Relaxed point defects in YInN2 (Pna21)

Each is one defect in a periodic cell, named by the atoms that it adds and removes. Nearby atoms may have rearranged, and its site needn't be the most stable one. Unless it was free, the lattice is the bulk crystal's, which may come from another functional.

N in place of one In atom (In15N33Y16, charge -2), loosely relaxed in r2SCAN:
64
Lattice="0 0 11.1086 -6.4491 -7.4549 5.5543 6.4491 -7.4549 5.5543" pbc="T T T"
N 0.437 -2.863 2.198
Y -0.686 -0.981 2.695
N 2.842 -6.509 5.013
N -0.427 -4.636 4.975
N -0.539 -0.985 4.954
Y 3.98 -4.647 5.447
Y -2.632 -4.776 5.495
Y 0.636 -6.491 5.577
In 0.444 -2.788 5.613
N 3.834 -4.724 7.728
N -2.841 -8.393 7.752
N 3.554 -8.434 7.805
N -2.653 -4.757 7.771
N 0.374 -2.798 7.794
N 0.567 -6.456 7.861
Y -0.632 -8.385 8.312
In 2.711 -6.524 8.329
Y -3.891 -10.225 8.444
In -3.699 -6.518 8.419
In -0.573 -4.658 8.389
Y -0.598 -0.865 8.461
Y 2.432 -10.284 8.698
N 1.031 -11.863 10.198
N -0.229 -11.972 10.274
N -0.698 -8.206 10.524
N 2.778 -6.561 10.503
N -3.693 -6.497 10.582
N -0.513 -4.561 10.57
N -3.81 -10.266 10.742
N -0.565 -0.86 10.78
N 2.92 -10.231 10.947
Y 0.562 -6.521 11.048
In -2.702 -8.35 11.14
Y 3.71 -4.651 11.134
In 0.516 -2.76 11.127
In 3.822 -8.331 11.162
Y -2.683 -4.565 11.179
Y 0.7 -13.927 11.297
N -2.836 -8.339 13.318
N 3.747 -8.228 13.345
N 0.583 -6.48 13.364
N 3.745 -4.616 13.446
Y 2.601 -10.234 13.523
N -2.733 -4.629 13.523
N 0.56 -13.964 13.57
Y -3.849 -10.283 13.735
N 0.412 -10.285 13.847
Y -0.629 -8.369 13.833
In -3.817 -6.52 13.925
In 2.688 -6.489 13.937
In -0.548 -4.684 13.913
In -0.56 -12.12 14.026
N -3.843 -10.265 16.041
N 2.734 -10.194 15.959
N -3.7 -6.73 16.083
N -0.603 -8.282 16.156
N -0.551 -12.079 16.281
In 0.58 -10.155 16.392
Y 0.575 -14.018 16.55
In -2.706 -8.493 16.666
In 3.685 -8.436 16.72
N 0.479 -10.201 18.662
N 0.524 -13.943 18.863
In -0.506 -12.03 18.967

N in place of one In atom (In15N33Y16, charge -4), loosely relaxed in r2SCAN:
64
Lattice="0 0 11.1086 -6.4491 -7.4549 5.5543 6.4491 -7.4549 5.5543" pbc="T T T"
N 0.435 -2.888 2.193
Y -0.668 -0.984 2.636
N -0.36 -4.688 4.938
N -0.59 -1.001 4.917
N 2.753 -6.626 5
Y 3.836 -4.68 5.44
Y -2.547 -4.894 5.546
Y 0.613 -6.585 5.584
In 0.403 -2.802 5.597
N -2.819 -8.385 7.738
N 3.787 -4.708 7.725
N 3.582 -8.42 7.762
N -2.624 -4.796 7.83
N 0.363 -2.856 7.782
N 0.569 -6.547 7.874
In 2.724 -6.512 8.323
Y -3.9 -10.212 8.438
Y -0.622 -8.466 8.392
In -3.76 -6.533 8.392
In -0.547 -4.731 8.411
Y -0.595 -0.918 8.467
Y 2.498 -10.242 8.66
N -0.573 -12.3 10.425
N -0.824 -8.137 10.547
N 2.807 -6.304 10.47
N -3.784 -6.494 10.555
N -0.468 -4.625 10.584
N -3.893 -10.205 10.697
N 2.213 -9.364 10.763
N -0.574 -0.944 10.768
N 2.762 -10.629 10.969
Y 0.616 -6.604 11.045
In -2.8 -8.341 11.135
In 3.842 -8.059 11.149
Y -2.679 -4.604 11.083
In 0.524 -2.808 11.127
Y 0.609 -13.904 11.168
Y 3.814 -4.524 11.2
N -2.858 -8.37 13.312
N 3.775 -8.24 13.317
N 0.595 -6.525 13.343
Y 2.548 -10.252 13.35
N -2.687 -4.665 13.408
N 0.533 -13.989 13.468
N 3.725 -4.604 13.495
Y -3.863 -10.3 13.764
N 0.4 -10.294 13.806
Y -0.634 -8.412 13.772
In -0.568 -12.131 13.912
In -3.791 -6.514 13.873
In 2.691 -6.5 13.943
In -0.536 -4.729 13.872
N 2.707 -10.232 15.914
N -3.736 -6.694 16.028
N -0.528 -12.106 16.129
N -3.84 -10.216 16.053
N -0.626 -8.356 16.123
In 0.569 -10.239 16.404
Y 0.518 -13.996 16.591
In 3.672 -8.493 16.672
In -2.725 -8.448 16.657
N 0.484 -10.315 18.723
N 0.542 -14.012 18.87
In -0.484 -12.109 19.448

N in place of one In atom (In15N33Y16, charge +3, atomic moments summing to 0.7 μB), loosely relaxed in r2SCAN:
64
Lattice="0 0 11.1086 -6.4491 -7.4549 5.5543 6.4491 -7.4549 5.5543" pbc="T T T"
N 0.429 -2.837 2.201
Y -0.625 -0.941 2.723
N -3.624 -6.64 5.015
N 2.802 -6.54 5.031
N -0.457 -4.647 4.991
N -0.536 -0.936 5.05
Y 0.573 -6.598 5.48
Y -2.632 -4.726 5.483
Y 3.845 -4.59 5.489
In 0.506 -2.819 5.592
N 0.412 -10.203 7.692
N -2.71 -8.316 7.738
N -2.649 -4.643 7.744
N 3.603 -8.389 7.822
N 0.546 -6.522 7.833
N 3.791 -4.65 7.752
N 0.452 -2.819 7.766
Y -3.835 -10.213 8.248
In -3.71 -6.487 8.3
In 2.696 -6.481 8.276
In -0.529 -4.662 8.321
Y 2.493 -10.24 8.427
Y -0.611 -0.946 8.367
Y -0.621 -8.35 8.464
N -3.663 -6.505 10.498
N 2.847 -6.458 10.48
N -0.485 -4.555 10.512
N -3.833 -10.24 10.552
N -0.592 -0.909 10.654
N -0.203 -11.752 10.762
N 1.882 -10.687 10.765
N -0.729 -8.126 10.834
Y 0.668 -14.006 11.048
In -2.891 -8.396 11.14
Y 0.691 -6.343 11.092
In 0.504 -2.754 11.139
In 3.893 -8.115 11.199
Y -2.623 -4.601 11.165
Y 3.922 -4.597 11.157
N 0.73 -10.979 11.37
N 0.5 -10.557 12.636
N 0.6 -13.98 13.313
N 3.642 -8.356 13.286
N -2.804 -8.346 13.307
N 0.603 -6.488 13.364
Y -0.585 -8.433 13.51
N 3.902 -4.663 13.518
N -2.697 -4.606 13.516
In -0.569 -12.243 13.833
Y 2.619 -10.285 13.795
Y -3.838 -10.256 13.935
In -3.701 -6.511 13.945
In -0.505 -4.668 13.928
In 2.715 -6.484 13.97
N -0.54 -8.485 15.847
N -0.384 -12.054 15.98
N 2.645 -10.218 16.071
N -3.782 -10.257 16.248
In 0.526 -10.19 16.626
In -2.583 -8.445 16.647
Y 0.645 -13.939 16.677
In 3.71 -8.419 16.724
N 0.573 -13.916 19.044
In -0.413 -12.042 19.471

N in place of one In atom (In15N33Y16, charge +1, atomic moments summing to 0.6 μB), loosely relaxed in r2SCAN:
64
Lattice="0 0 11.1086 -6.4491 -7.4549 5.5543 6.4491 -7.4549 5.5543" pbc="T T T"
N 0.432 -2.799 2.199
Y -0.618 -0.919 2.789
N -3.582 -6.639 5.021
N 2.792 -6.547 4.996
N -0.42 -4.632 4.989
N -0.455 -0.865 5.111
Y 0.573 -6.612 5.45
Y -2.61 -4.699 5.508
Y 3.782 -4.574 5.502
In 0.532 -2.78 5.58
N 0.468 -10.189 7.725
N 3.634 -8.377 7.76
N -2.685 -8.3 7.755
N 0.546 -6.531 7.803
N -2.627 -4.651 7.764
N 3.753 -4.655 7.77
N 0.466 -2.818 7.76
Y -3.822 -10.186 8.249
In -3.732 -6.485 8.308
In 2.682 -6.501 8.301
In -0.504 -4.668 8.32
Y -0.625 -0.93 8.288
Y 2.55 -10.201 8.498
Y -0.597 -8.345 8.582
N -3.815 -10.185 10.537
N -3.725 -6.46 10.492
N 2.865 -6.493 10.489
N -0.482 -4.512 10.503
N -0.584 -0.899 10.574
N -0.342 -11.79 10.778
N 1.836 -10.938 10.899
N -0.66 -8.103 10.852
Y 0.677 -13.996 10.993
In -2.801 -8.319 11.088
In 3.82 -8.325 11.078
Y 0.66 -6.357 11.091
Y -2.622 -4.601 11.135
In 0.506 -2.72 11.128
Y 3.903 -4.64 11.172
N 0.642 -11.106 11.436
N 0.41 -10.637 12.692
N 3.631 -8.371 13.248
N 0.583 -13.983 13.27
N -2.82 -8.336 13.281
Y -0.585 -8.437 13.371
N 0.604 -6.462 13.373
N -2.69 -4.581 13.498
N 3.895 -4.648 13.522
Y 2.589 -10.294 13.736
In -0.609 -12.274 13.867
Y -3.833 -10.233 13.945
In 2.727 -6.507 13.931
In -0.497 -4.644 13.924
In -3.67 -6.497 13.952
N -0.529 -8.5 15.802
N -0.408 -12.034 16.006
N 2.644 -10.221 16.021
N -3.77 -10.256 16.261
In 0.539 -10.178 16.64
In -2.549 -8.446 16.659
In 3.724 -8.419 16.678
Y 0.642 -13.887 16.757
N 0.585 -13.874 19.128
In -0.423 -11.992 19.524

N in place of one In atom (In15N33Y16, charge -1, atomic moments summing to 0.7 μB), loosely relaxed in r2SCAN:
64
Lattice="0 0 11.1086 -6.4491 -7.4549 5.5543 6.4491 -7.4549 5.5543" pbc="T T T"
N 0.449 -2.861 2.204
Y -0.66 -0.971 2.679
N -0.553 -0.989 4.949
N -3.71 -6.663 4.988
N 2.876 -6.504 5.017
N -0.382 -4.646 4.962
Y 0.65 -6.524 5.534
Y -2.537 -4.786 5.56
Y 3.869 -4.604 5.582
In 0.45 -2.79 5.601
N -2.828 -8.383 7.757
N 3.573 -8.444 7.805
N 0.571 -6.473 7.819
N -2.637 -4.754 7.827
N 3.806 -4.707 7.84
N 0.373 -2.808 7.783
Y -0.624 -8.377 8.33
In 2.687 -6.552 8.342
Y -3.866 -10.238 8.41
In -3.733 -6.525 8.388
In -0.54 -4.681 8.397
Y -0.635 -0.909 8.447
Y 2.481 -10.29 8.643
N 0.813 -11.659 10.147
N -0.693 -8.209 10.548
N 2.767 -6.596 10.509
N -0.29 -11.692 10.634
N -3.726 -6.523 10.555
N -0.482 -4.574 10.573
N -3.825 -10.259 10.721
N -0.566 -0.879 10.76
N 2.906 -10.308 10.917
In -2.706 -8.351 11.128
In 3.797 -8.378 11.143
Y 0.567 -6.533 11.091
Y 3.708 -4.67 11.063
Y -2.672 -4.593 11.116
In 0.517 -2.769 11.142
Y 0.668 -13.957 11.161
N -2.843 -8.332 13.31
N 3.721 -8.252 13.32
N 0.552 -13.951 13.424
N 0.607 -6.493 13.403
N 3.797 -4.616 13.398
Y 2.598 -10.25 13.55
N -2.712 -4.636 13.467
Y -3.871 -10.244 13.801
Y -0.629 -8.387 13.805
N 0.405 -10.314 13.863
In -3.773 -6.503 13.92
In 2.73 -6.477 13.935
In -0.535 -4.686 13.901
In -0.538 -12.157 14.034
N 2.74 -10.195 15.961
N -3.838 -10.238 16.082
N -0.623 -8.295 16.125
N -0.511 -12.115 16.317
In 0.585 -10.142 16.362
Y 0.588 -14.073 16.626
In -2.708 -8.461 16.682
In 3.686 -8.442 16.721
N 0.489 -10.202 18.658
In -0.487 -12.045 18.776
N 0.525 -13.95 18.959

N in place of one In atom (In15N33Y16, charge -3, atomic moments summing to 0.7 μB), loosely relaxed in r2SCAN:
64
Lattice="0 0 11.1086 -6.4491 -7.4549 5.5543 6.4491 -7.4549 5.5543" pbc="T T T"
N 0.438 -2.858 2.201
Y -0.676 -0.958 2.666
N -0.491 -0.95 4.929
N 2.822 -6.534 5.021
N -0.415 -4.634 4.973
Y -2.628 -4.772 5.495
Y 3.996 -4.652 5.466
Y 0.632 -6.498 5.579
In 0.444 -2.774 5.602
N 3.819 -4.719 7.749
N 3.543 -8.451 7.822
N -2.842 -8.396 7.762
N -2.653 -4.761 7.768
N 0.371 -2.803 7.786
N 0.569 -6.456 7.857
Y -0.634 -8.387 8.305
In 2.714 -6.527 8.331
Y -3.887 -10.231 8.449
In -3.727 -6.516 8.395
In -0.578 -4.663 8.387
Y -0.61 -0.88 8.472
Y 2.39 -10.316 8.768
N 0.992 -11.867 10.194
N -0.329 -11.982 10.34
N -0.7 -8.161 10.503
N 2.79 -6.546 10.506
N -3.698 -6.487 10.566
N -0.515 -4.563 10.568
N -3.811 -10.254 10.741
N -0.587 -0.901 10.777
N 3.024 -10.2 10.97
In -2.7 -8.343 11.125
Y 0.574 -6.511 11.055
Y 3.757 -4.644 11.122
In 0.525 -2.769 11.129
Y 0.682 -13.914 11.201
In 3.873 -8.303 11.155
Y -2.689 -4.563 11.179
N -2.828 -8.339 13.303
N 3.75 -8.208 13.345
N 0.571 -6.476 13.37
N 3.72 -4.619 13.419
N 0.562 -13.954 13.48
Y 2.604 -10.219 13.477
N -2.737 -4.623 13.526
Y -3.848 -10.277 13.728
N 0.421 -10.263 13.794
Y -0.627 -8.372 13.848
In -3.808 -6.519 13.937
In 2.683 -6.481 13.946
In -0.554 -4.675 13.914
In -0.535 -12.109 13.966
N -3.837 -10.268 16.036
N 2.72 -10.209 15.951
N -3.665 -6.742 16.079
N -0.531 -12.089 16.191
N -0.592 -8.31 16.174
In 0.575 -10.192 16.425
Y 0.581 -13.987 16.598
In -2.701 -8.502 16.679
In 3.664 -8.454 16.729
N 0.441 -10.235 18.681
N 0.527 -13.963 18.892
In -0.524 -12.055 19.182

Y in place of one N atom (In16N31Y17, charge +2), loosely relaxed in r2SCAN:
64
Lattice="0 0 11.1086 -6.4491 -7.4549 5.5543 6.4491 -7.4549 5.5543" pbc="T T T"
Y -0.343 -0.448 1.78
N 0.3 -2.625 2.216
Y -1.402 -2.364 3.876
N -3.548 -6.457 4.836
N -0.547 -4.366 4.866
N 2.795 -6.445 5.039
Y 0.585 -6.403 5.455
N -0.619 -1.028 5.496
Y 3.961 -4.614 5.737
Y -2.653 -4.687 5.769
In 0.779 -2.844 5.803
N 0.65 -6.499 7.744
N 3.936 -8.36 7.765
N -2.709 -8.311 7.752
Y 2.498 -10.229 7.873
N 0.49 -2.855 7.923
N 3.658 -4.54 8.033
N -2.613 -4.689 8.069
Y -0.639 -0.956 8.137
Y -3.854 -10.168 8.242
Y -0.582 -8.32 8.321
In 2.798 -6.514 8.32
In -3.907 -6.578 8.389
In -0.427 -4.729 8.403
Y 0.68 -13.738 10.325
N -0.455 -11.852 10.317
N 2.891 -10.182 10.391
N 2.809 -6.573 10.497
N -3.698 -10.263 10.569
N -0.478 -8.361 10.613
N -3.653 -6.603 10.625
N -0.35 -4.605 10.596
N -0.519 -0.796 10.624
Y -2.561 -4.689 10.93
Y 3.855 -4.62 10.887
In 0.644 -10.187 11.038
In 0.555 -2.75 11.034
In -2.629 -8.421 11.087
Y 0.681 -6.512 11.097
In 3.555 -8.294 11.393
N 0.512 -10.351 13.215
N 3.716 -4.631 13.195
N -2.531 -4.526 13.238
N -2.682 -8.287 13.252
N 0.666 -6.51 13.403
N 3.567 -8.35 13.526
In -0.473 -12.296 13.717
In -3.511 -6.405 13.742
In -0.416 -4.749 13.671
Y -0.532 -8.422 13.775
Y 2.56 -10.294 14.045
Y -3.796 -10.089 13.991
In 2.766 -6.38 13.973
N -0.378 -12.083 15.977
N -0.563 -8.29 16.058
N -3.782 -10.121 16.261
N 2.624 -10.198 16.357
In 0.374 -10.17 16.551
In 3.695 -8.325 16.578
Y 0.62 -13.983 16.663
In -2.676 -8.285 16.693
N 0.338 -10.202 18.703
N 0.607 -13.879 19.062
In -0.669 -11.96 19.283

Y in place of one N atom (In16N31Y17, charge +4), relaxed in r2SCAN:
64
Lattice="0 0 11.1086 -6.4491 -7.4549 5.5543 6.4491 -7.4549 5.5543" pbc="T T T"
Y -0.371 -0.525 1.727
N 0.277 -2.599 2.193
Y -1.41 -2.344 3.891
N -3.533 -6.464 4.835
N -0.553 -4.348 4.846
N 2.762 -6.47 5.038
Y 0.567 -6.392 5.478
N -0.618 -1.035 5.531
Y 3.944 -4.615 5.578
Y -2.667 -4.658 5.721
In 0.766 -2.85 5.805
N 0.291 -10.179 7.661
N 3.954 -8.362 7.739
N -2.905 -8.23 7.729
N 0.654 -6.505 7.769
Y 2.47 -10.207 7.899
N 3.937 -4.696 7.871
N 0.583 -2.909 7.935
N -2.621 -4.623 8.027
Y -0.616 -1.018 8.103
Y -3.9 -10.166 8.275
Y -0.683 -8.283 8.282
In 2.819 -6.537 8.315
In -3.876 -6.429 8.396
In -0.437 -4.731 8.406
N -0.378 -11.953 10.42
N 2.873 -10.136 10.376
N 2.816 -6.535 10.49
N -3.718 -10.241 10.573
N -0.518 -8.375 10.562
N -3.691 -6.589 10.577
N -0.385 -4.607 10.589
N -0.521 -0.834 10.604
In 0.633 -10.175 11.026
Y -2.585 -4.668 10.97
Y 3.868 -4.639 11.038
In 0.584 -2.779 10.974
In -2.647 -8.405 11.082
Y 0.661 -6.521 11.053
In 3.545 -8.271 11.395
N 0.52 -10.301 13.217
N -2.701 -8.322 13.249
N 3.731 -4.612 13.318
N -2.557 -4.521 13.266
N 0.651 -6.496 13.366
N 3.586 -8.332 13.525
In -3.495 -6.423 13.743
In -0.432 -4.737 13.667
Y -0.54 -8.388 13.803
In -0.344 -12.164 13.873
Y -3.669 -10.228 13.926
In 2.735 -6.396 13.978
Y 2.568 -10.244 14.059
N -0.38 -12.065 16.063
N -0.588 -8.282 16.098
N -3.745 -10.174 16.202
N 2.593 -10.198 16.382
In 0.368 -10.14 16.611
In 3.679 -8.338 16.551
Y 0.603 -13.982 16.702
In -2.712 -8.306 16.66
N 0.627 -13.898 19.053
In -0.628 -11.983 19.347
Y 0.728 -13.832 21.359

Y in place of one N atom (In16N31Y17, charge +6), relaxed in r2SCAN:
64
Lattice="0 0 11.1086 -6.4491 -7.4549 5.5543 6.4491 -7.4549 5.5543" pbc="T T T"
Y -0.411 -0.49 1.717
N 0.252 -2.548 2.184
Y -1.401 -2.309 3.892
N -0.546 -4.325 4.836
N -3.535 -6.501 4.881
N 2.718 -6.491 5.035
Y 0.542 -6.395 5.492
Y 3.902 -4.632 5.498
N -0.619 -0.991 5.523
Y -2.669 -4.639 5.656
In 0.756 -2.829 5.798
N 0.313 -10.254 7.645
N -2.845 -8.303 7.69
N 3.952 -8.347 7.728
N 0.639 -6.525 7.788
N 3.828 -4.7 7.797
Y 2.483 -10.215 7.926
N 0.549 -2.883 7.921
N -2.572 -4.602 7.959
Y -0.656 -1.015 8.103
Y -3.928 -10.178 8.278
Y -0.623 -8.359 8.275
In 2.786 -6.557 8.325
In -0.389 -4.719 8.41
In -3.387 -6.477 8.465
N 2.862 -10.108 10.359
N -0.358 -11.998 10.488
N -3.685 -6.602 10.546
N 2.801 -6.515 10.491
N -3.736 -10.228 10.56
N -0.523 -8.392 10.558
N -0.404 -4.585 10.581
N -0.547 -0.83 10.619
In 0.647 -10.18 10.996
Y 0.64 -6.509 11.029
Y -2.572 -4.654 11.045
In 0.568 -2.764 10.989
In -2.635 -8.447 11.107
Y 3.848 -4.658 11.106
In 3.53 -8.254 11.389
N 0.548 -10.271 13.186
N -2.7 -8.327 13.265
N 0.641 -6.465 13.337
N -2.555 -4.531 13.314
N 3.736 -4.623 13.385
N 3.555 -8.347 13.517
In -0.417 -4.711 13.687
Y -0.522 -8.34 13.789
In -3.474 -6.431 13.782
In -0.637 -11.814 13.9
Y -3.729 -10.214 13.932
In 2.704 -6.42 13.981
Y 2.586 -10.262 14.063
N -0.385 -12.107 15.983
N -0.561 -8.324 16.086
N -3.754 -10.206 16.214
N 2.612 -10.221 16.381
In 3.652 -8.339 16.546
In 0.407 -10.17 16.608
In -2.678 -8.356 16.62
Y 0.622 -13.976 16.754
N 0.638 -13.908 19.06
In -0.626 -12.013 19.394
Y 0.731 -13.88 21.326

Y in place of one N atom (In16N31Y17, charge -2), loosely relaxed in r2SCAN:
64
Lattice="0 0 11.1086 -6.4491 -7.4549 5.5543 6.4491 -7.4549 5.5543" pbc="T T T"
N 0.413 -2.834 2.234
Y -0.603 -0.931 2.84
N -3.737 -6.528 4.988
N -0.276 -4.675 5
N -0.394 -0.936 5.136
Y 3.511 -4.962 5.223
Y -2.483 -4.711 5.559
In 0.6 -2.805 5.623
Y 0.597 -6.547 5.812
N 3.766 -4.649 7.554
N 0.454 -10.309 7.707
N 3.73 -8.275 7.695
N -2.932 -8.286 7.801
N 0.529 -2.85 7.793
N -2.57 -4.604 7.869
Y 2.71 -10.27 8.055
N 0.578 -6.594 8.08
Y -3.884 -10.221 8.331
Y -0.718 -8.453 8.274
In -3.836 -6.368 8.269
Y -0.527 -0.931 8.336
In 2.799 -6.472 8.359
In -0.455 -4.668 8.427
N 3.307 -10.231 10.217
N -3.862 -6.319 10.437
N -0.767 -12.087 10.48
N -0.963 -8.322 10.482
N 2.837 -6.623 10.54
N -3.664 -10.201 10.616
N -0.296 -4.657 10.581
N -0.477 -0.871 10.606
In -3.047 -8.108 11.02
Y 0.578 -6.722 10.952
In 3.924 -8.394 11.127
Y -2.471 -4.731 11.098
Y 0.54 -13.78 11.182
In 0.511 -2.753 11.163
In 1.482 -10.368 11.298
Y 3.709 -4.71 11.276
Y -1.261 -10.206 11.652
N -2.668 -8.465 13.224
N 0.49 -6.525 13.249
N 3.754 -8.472 13.308
N -2.586 -4.799 13.338
N 0.466 -13.949 13.455
N 3.641 -4.764 13.565
In 2.575 -6.723 13.785
Y -3.78 -10.307 13.945
In -3.725 -6.557 13.928
In -0.477 -4.707 13.918
In -0.469 -11.95 13.973
Y 2.625 -10.247 14.097
Y -0.572 -8.232 14.162
N 2.549 -6.892 15.948
N -0.658 -12.05 16.187
N -3.797 -10.258 16.234
N 2.798 -10.314 16.373
N -0.696 -8.267 16.41
In 0.487 -10.211 16.591
Y 0.507 -13.847 16.689
In 3.851 -8.425 16.667
In -2.851 -8.366 16.752
N 0.582 -13.925 18.972
In -0.557 -12.104 19.455

Y in place of one N atom (In16N31Y17, charge +3, atomic moments summing to 0.7 μB), loosely relaxed in r2SCAN:
64
Lattice="0 0 11.1086 -6.4491 -7.4549 5.5543 6.4491 -7.4549 5.5543" pbc="T T T"
Y -0.354 -0.478 1.759
N 0.288 -2.61 2.205
Y -1.404 -2.351 3.881
N -3.537 -6.459 4.835
N -0.548 -4.352 4.853
N 2.782 -6.456 5.04
Y 0.576 -6.397 5.457
N -0.622 -1.035 5.517
Y -2.654 -4.67 5.746
Y 3.941 -4.603 5.661
In 0.775 -2.847 5.806
N 0.319 -10.192 7.629
N -2.787 -8.28 7.743
N 0.649 -6.499 7.748
N 3.943 -8.357 7.75
Y 2.488 -10.219 7.884
N 0.532 -2.881 7.93
N 3.783 -4.603 7.958
N -2.619 -4.658 8.05
Y -0.63 -0.984 8.117
Y -3.872 -10.171 8.249
Y -0.626 -8.301 8.308
In 2.802 -6.522 8.314
In -3.888 -6.516 8.391
In -0.434 -4.731 8.403
Y 0.706 -13.784 10.284
N -0.423 -11.904 10.37
N 2.884 -10.159 10.382
N 2.808 -6.556 10.491
N -3.711 -10.245 10.561
N -0.493 -8.368 10.596
N -3.672 -6.597 10.603
N -0.364 -4.604 10.591
N -0.519 -0.812 10.616
Y -2.57 -4.682 10.945
In 0.64 -10.186 11.033
Y 3.863 -4.631 10.956
In 0.567 -2.761 11.011
In -2.637 -8.411 11.083
Y 0.67 -6.513 11.083
In 3.546 -8.283 11.395
N 0.511 -10.336 13.216
N -2.693 -8.303 13.249
N 3.727 -4.628 13.248
N -2.542 -4.525 13.249
N 0.658 -6.503 13.393
N 3.572 -8.345 13.527
In -3.503 -6.413 13.742
In -0.424 -4.741 13.67
In -0.417 -12.24 13.795
Y -0.537 -8.41 13.784
Y -3.739 -10.151 13.966
In 2.753 -6.389 13.977
Y 2.559 -10.273 14.054
N -0.376 -12.076 16.021
N -0.572 -8.288 16.072
N -3.764 -10.143 16.24
N 2.609 -10.2 16.372
In 0.371 -10.158 16.58
In 3.688 -8.333 16.563
Y 0.609 -13.986 16.684
In -2.686 -8.292 16.68
N 0.62 -13.888 19.059
In -0.648 -11.973 19.316

Y in place of one N atom (In16N31Y17, charge +5, atomic moments summing to 0.6 μB), relaxed in r2SCAN:
64
Lattice="0 0 11.1086 -6.4491 -7.4549 5.5543 6.4491 -7.4549 5.5543" pbc="T T T"
Y -0.387 -0.501 1.725
N 0.265 -2.573 2.189
Y -1.401 -2.325 3.89
N -0.547 -4.337 4.841
N -3.533 -6.486 4.854
N 2.737 -6.485 5.037
Y 0.554 -6.395 5.49
Y 3.921 -4.624 5.524
N -0.618 -1.013 5.528
Y -2.668 -4.65 5.682
In 0.763 -2.84 5.803
N 0.302 -10.211 7.653
N 3.953 -8.353 7.736
N -2.87 -8.269 7.706
N 0.645 -6.514 7.785
N 3.881 -4.7 7.82
Y 2.477 -10.208 7.919
N 0.568 -2.897 7.929
N -2.599 -4.621 7.985
Y -0.634 -1.015 8.102
Y -3.915 -10.172 8.274
Y -0.656 -8.317 8.284
In 2.802 -6.547 8.319
In -3.644 -6.459 8.429
In -0.419 -4.724 8.407
N -0.367 -11.972 10.449
N 2.867 -10.121 10.367
N 2.81 -6.522 10.49
N -3.727 -10.231 10.562
N -0.519 -8.382 10.565
N -3.685 -6.594 10.57
N -0.397 -4.592 10.583
N -0.533 -0.829 10.611
In 0.641 -10.176 11.011
Y 0.651 -6.511 11.036
Y -2.577 -4.658 11.016
In 0.574 -2.768 10.983
In -2.64 -8.427 11.096
Y 3.855 -4.648 11.085
In 3.537 -8.262 11.391
N 0.535 -10.287 13.201
N -2.702 -8.329 13.258
N 0.646 -6.481 13.344
N -2.557 -4.526 13.295
N 3.734 -4.619 13.363
N 3.572 -8.343 13.52
In -0.423 -4.726 13.68
Y -0.53 -8.365 13.792
In -3.485 -6.43 13.761
In -0.499 -11.993 13.888
Y -3.696 -10.228 13.931
In 2.716 -6.414 13.98
Y 2.58 -10.257 14.058
N -0.388 -12.078 16.033
N -0.573 -8.301 16.088
N -3.75 -10.194 16.213
N 2.605 -10.211 16.379
In 3.668 -8.34 16.549
In 0.391 -10.149 16.611
In -2.693 -8.333 16.636
Y 0.61 -13.979 16.724
N 0.633 -13.901 19.053
In -0.623 -11.996 19.37
Y 0.73 -13.854 21.344

Y in place of one N atom (In16N31Y17, charge -1, atomic moments summing to 0.6 μB), loosely relaxed in r2SCAN:
64
Lattice="0 0 11.1086 -6.4491 -7.4549 5.5543 6.4491 -7.4549 5.5543" pbc="T T T"
N 0.413 -2.833 2.236
Y -0.6 -0.929 2.84
N -3.714 -6.531 4.997
N -0.274 -4.69 4.999
N -0.401 -0.938 5.138
Y 3.541 -4.952 5.228
Y -2.469 -4.719 5.574
In 0.596 -2.813 5.612
Y 0.608 -6.565 5.803
N 3.8 -4.634 7.569
N 3.731 -8.275 7.685
N 0.458 -10.305 7.763
N -2.901 -8.289 7.798
N 0.511 -2.862 7.78
N -2.598 -4.604 7.878
Y 2.722 -10.267 8.057
N 0.604 -6.579 8.07
Y -3.882 -10.217 8.339
Y -0.697 -8.436 8.325
In -3.832 -6.39 8.271
Y -0.554 -0.951 8.324
In 2.821 -6.462 8.361
In -0.467 -4.675 8.419
N 3.339 -10.244 10.205
N -3.877 -6.334 10.438
N -0.729 -12.082 10.501
N -0.968 -8.284 10.533
N 2.852 -6.607 10.539
N -3.66 -10.207 10.625
N -0.325 -4.643 10.572
N -0.508 -0.905 10.591
In -3.053 -8.114 11.033
Y 0.582 -6.687 10.964
Y 0.535 -13.826 11.149
In 3.923 -8.389 11.117
Y -2.513 -4.712 11.066
In 1.483 -10.35 11.2
In 0.509 -2.763 11.168
Y 3.73 -4.697 11.28
Y -1.232 -10.198 11.68
N -2.705 -8.454 13.234
N 3.718 -8.482 13.293
N 0.511 -6.512 13.253
N -2.59 -4.799 13.311
N 0.481 -13.958 13.42
N 3.663 -4.757 13.577
In 2.586 -6.708 13.789
Y -3.801 -10.313 13.943
In -3.725 -6.546 13.936
In -0.486 -4.7 13.914
In -0.442 -11.979 13.976
Y 2.566 -10.26 14.034
Y -0.636 -8.171 14.147
N 2.569 -6.875 15.952
N -0.624 -12.035 16.187
N -3.803 -10.256 16.237
N 2.718 -10.302 16.328
N -0.669 -8.309 16.382
Y 0.509 -13.858 16.717
In 0.468 -10.217 16.666
In 3.825 -8.438 16.661
In -2.829 -8.378 16.752
N 0.579 -13.943 19.001
In -0.545 -12.11 19.476
